Relaxed structures: P63/mmc Tc(10-11) on R-3c InF3(10-14)

6 cells of Tc(10-11) on 2 of InF3(10-14), with [2-1-1-3] along [1-210]; the film is strained by +0.4% and −4.9% in the plane and +2.7% along its normal. The learned potential PET-MAD placed the film on the substrate, for up to three pairs of terminations. DFT then relaxed up to 6 Å on each side of the interface, with the rest of the substrate held and the rest of the film rigid, and the same atoms of each slab alone.

The interface (F84In28Tc72), relaxed in r2SCAN+rVV10:
184
Lattice="5.0827 0 0 0 15.343 0 0 0 46.08" pbc="T T F"
F 1.116 3.408 7.139
F 1.116 11.08 7.139
F 3.954 7.295 7.177
F 3.954 14.966 7.177
In 0.065 2.79 8.644
In 0.065 10.462 8.644
F 4.273 4.696 8.748
In 5.019 6.635 8.654
F 4.273 12.367 8.748
In 5.019 14.307 8.654
F 0.828 0.858 8.773
F 0.828 8.529 8.773
F 3.441 2.084 9.562
F 1.65 5.92 9.561
F 3.441 9.755 9.562
F 1.65 13.592 9.561
F 0.933 3.143 10.498
F 4.158 6.971 10.513
F 0.933 10.815 10.498
F 4.158 14.642 10.513
F 1.75 0.426 11.49
In 2.567 2.33 11.466
F 3.331 4.262 11.484
In 2.513 6.166 11.469
F 1.75 8.097 11.49
In 2.567 10.002 11.466
F 3.331 11.933 11.484
In 2.513 13.838 11.469
F 4.245 1.588 12.411
F 0.838 5.421 12.411
F 4.245 9.259 12.411
F 0.838 13.093 12.411
F 1.673 2.641 13.324
F 3.409 6.476 13.324
F 1.673 10.312 13.324
F 3.409 14.148 13.324
In 0 1.873 14.292
F 4.277 3.791 14.292
In 0 5.709 14.292
F 0.805 7.627 14.292
In 0 9.544 14.292
F 4.277 11.462 14.292
In 0 13.38 14.292
F 0.805 15.298 14.292
F 3.409 1.105 15.26
F 1.673 4.941 15.26
F 3.409 8.777 15.26
F 1.673 12.612 15.26
F 0.868 2.172 16.159
F 4.215 6.008 16.159
F 0.868 9.844 16.159
F 4.215 13.68 16.159
In 2.541 1.405 17.127
F 3.347 3.323 17.127
In 2.541 5.24 17.127
F 1.736 7.158 17.127
In 2.541 9.076 17.127
F 3.347 10.994 17.127
In 2.541 12.912 17.127
F 1.736 14.83 17.127
F 4.215 0.637 18.095
F 0.868 4.473 18.095
F 4.215 8.308 18.095
F 0.868 12.144 18.095
F 1.673 1.704 18.994
F 3.409 5.54 18.994
F 1.673 9.376 18.994
F 3.409 13.211 18.994
In 0 0.936 19.962
F 4.277 2.854 19.962
In 0 4.772 19.962
F 0.805 6.69 19.962
In 0 8.608 19.962
F 4.277 10.526 19.962
In 0 12.444 19.962
F 0.805 14.362 19.962
F 3.409 0.169 20.93
F 1.673 4.004 20.93
F 3.409 7.84 20.93
F 1.673 11.676 20.93
F 0.876 1.225 21.82
F 0.938 8.952 21.794
F 4.157 12.73 21.812
F 4.242 4.992 21.857
F 1.869 6.269 22.637
F 3.343 2.41 22.736
In 2.581 0.505 22.775
In 2.495 4.311 22.815
In 2.612 8.188 22.803
In 2.428 12.019 22.79
F 1.711 13.966 22.806
F 3.314 10.163 22.903
F 4.335 7.577 23.77
F 0.793 11.353 23.939
F 4.274 15.238 23.868
F 0.937 3.463 23.954
F 1.741 0.859 24.633
F 1.702 8.662 24.601
F 3.34 12.558 24.564
F 3.425 4.385 24.665
F 1.004 5.834 24.946
In 0.155 0.07 25.687
In 0.238 7.626 25.66
In 4.726 11.549 25.675
In 0.102 4.124 25.765
F 4.133 9.46 25.766
F 0.946 13.452 25.814
F 4.486 1.992 26.115
F 3.381 6.627 26.073
F 3.276 14.788 26.394
F 2.06 2.654 26.644
F 2.053 11.022 26.705
Tc 2.032 1.124 28.079
Tc 2.859 3.917 28.117
Tc 3.392 6.407 28.081
Tc 4.616 8.985 28.136
Tc 1.138 14.003 28.082
Tc 0.471 11.421 28.228
Tc 4.578 1.853 28.39
Tc 1 6.967 28.414
Tc 2.089 9.462 28.449
Tc 3.051 11.947 28.421
Tc 0.262 4.478 28.503
Tc 3.724 14.574 28.454
Tc 1.305 2.749 30.082
Tc 0.522 0.202 30.16
Tc 2.205 5.324 30.249
Tc 3.097 7.907 30.217
Tc 4.787 12.995 30.216
Tc 3.951 10.475 30.263
Tc 3.071 0.85 30.404
Tc 3.863 3.397 30.45
Tc 2.253 13.624 30.409
Tc 4.717 5.966 30.497
Tc 0.542 8.501 30.484
Tc 1.452 11.049 30.56
Tc 4.992 1.789 32.338
Tc 0.74 4.319 32.342
Tc 4.149 14.582 32.34
Tc 1.58 6.886 32.361
Tc 2.459 9.446 32.383
Tc 3.284 12.037 32.359
Tc 2.433 2.377 32.569
Tc 3.269 4.943 32.623
Tc 4.13 7.5 32.623
Tc 4.986 10.067 32.642
Tc 0.738 12.625 32.624
Tc 1.596 15.171 32.584
Tc 3.472 0.788 34.444
Tc 4.319 3.345 34.444
Tc 0.083 5.902 34.444
Tc 0.93 8.459 34.444
Tc 1.777 11.017 34.444
Tc 2.624 13.574 34.444
Tc 0.961 1.406 34.773
Tc 1.808 3.963 34.773
Tc 2.656 6.52 34.773
Tc 3.503 9.078 34.773
Tc 4.35 11.635 34.773
Tc 0.114 14.192 34.773
Tc 2.86 2.355 36.651
Tc 3.707 4.912 36.651
Tc 4.554 7.469 36.651
Tc 0.318 10.026 36.651
Tc 1.165 12.584 36.651
Tc 2.013 15.141 36.651
Tc 4.566 0.424 36.836
Tc 0.33 2.981 36.836
Tc 1.177 5.538 36.836
Tc 2.024 8.096 36.836
Tc 2.871 10.653 36.836
Tc 3.718 13.21 36.836
Tc 1.282 1.428 38.738
Tc 2.129 3.985 38.738
Tc 2.976 6.542 38.738
Tc 3.823 9.1 38.738
Tc 4.67 11.657 38.738
Tc 0.435 14.214 38.738
Tc 3.812 1.672 38.968
Tc 4.659 4.229 38.968
Tc 0.424 6.787 38.968
Tc 1.271 9.344 38.968
Tc 2.118 11.901 38.968
Tc 2.965 14.458 38.968

The strained slab of P63/mmc Tc(10-11) alone (Tc72), relaxed in r2SCAN+rVV10:
72
Lattice="5.0827 0 0 0 15.343 0 0 0 24" pbc="T T F"
Tc 2.089 1.166 6.637
Tc 2.658 3.85 6.607
Tc 3.78 6.279 6.636
Tc 4.356 8.965 6.607
Tc 0.395 11.394 6.635
Tc 0.971 14.079 6.607
Tc 0.211 4.246 6.838
Tc 1.91 9.358 6.837
Tc 3.608 14.474 6.839
Tc 4.575 1.823 6.861
Tc 1.18 6.938 6.86
Tc 2.873 12.053 6.86
Tc 0.518 0.176 8.694
Tc 1.35 2.719 8.711
Tc 2.213 5.291 8.693
Tc 3.045 7.832 8.71
Tc 3.907 10.406 8.692
Tc 4.741 12.946 8.71
Tc 3.051 0.789 8.907
Tc 3.878 3.363 8.897
Tc 4.746 5.903 8.906
Tc 0.489 8.478 8.897
Tc 1.358 11.017 8.905
Tc 2.185 13.592 8.897
Tc 4.935 1.757 10.819
Tc 0.739 4.298 10.813
Tc 1.546 6.872 10.819
Tc 2.433 9.412 10.813
Tc 3.241 11.986 10.819
Tc 4.128 14.526 10.813
Tc 2.398 2.346 11.069
Tc 3.265 4.913 11.072
Tc 4.093 7.46 11.069
Tc 4.96 10.027 11.072
Tc 0.705 12.573 11.069
Tc 1.572 15.142 11.073
Tc 3.452 0.753 12.909
Tc 4.299 3.31 12.909
Tc 0.063 5.867 12.909
Tc 0.91 8.424 12.909
Tc 1.757 10.982 12.909
Tc 2.604 13.539 12.909
Tc 0.941 1.371 13.239
Tc 1.788 3.928 13.239
Tc 2.636 6.486 13.239
Tc 3.483 9.043 13.239
Tc 4.33 11.6 13.239
Tc 0.094 14.157 13.239
Tc 2.84 2.32 15.116
Tc 3.687 4.877 15.116
Tc 4.534 7.434 15.116
Tc 0.298 9.992 15.116
Tc 1.145 12.549 15.116
Tc 1.992 15.106 15.116
Tc 4.546 0.389 15.302
Tc 0.31 2.946 15.302
Tc 1.157 5.504 15.302
Tc 2.004 8.061 15.302
Tc 2.851 10.618 15.302
Tc 3.698 13.175 15.302
Tc 1.262 1.393 17.204
Tc 2.109 3.95 17.204
Tc 2.956 6.507 17.204
Tc 3.803 9.065 17.204
Tc 4.65 11.622 17.204
Tc 0.415 14.179 17.204
Tc 3.792 1.637 17.434
Tc 4.639 4.195 17.434
Tc 0.404 6.752 17.434
Tc 1.251 9.309 17.434
Tc 2.098 11.866 17.434
Tc 2.945 14.423 17.434
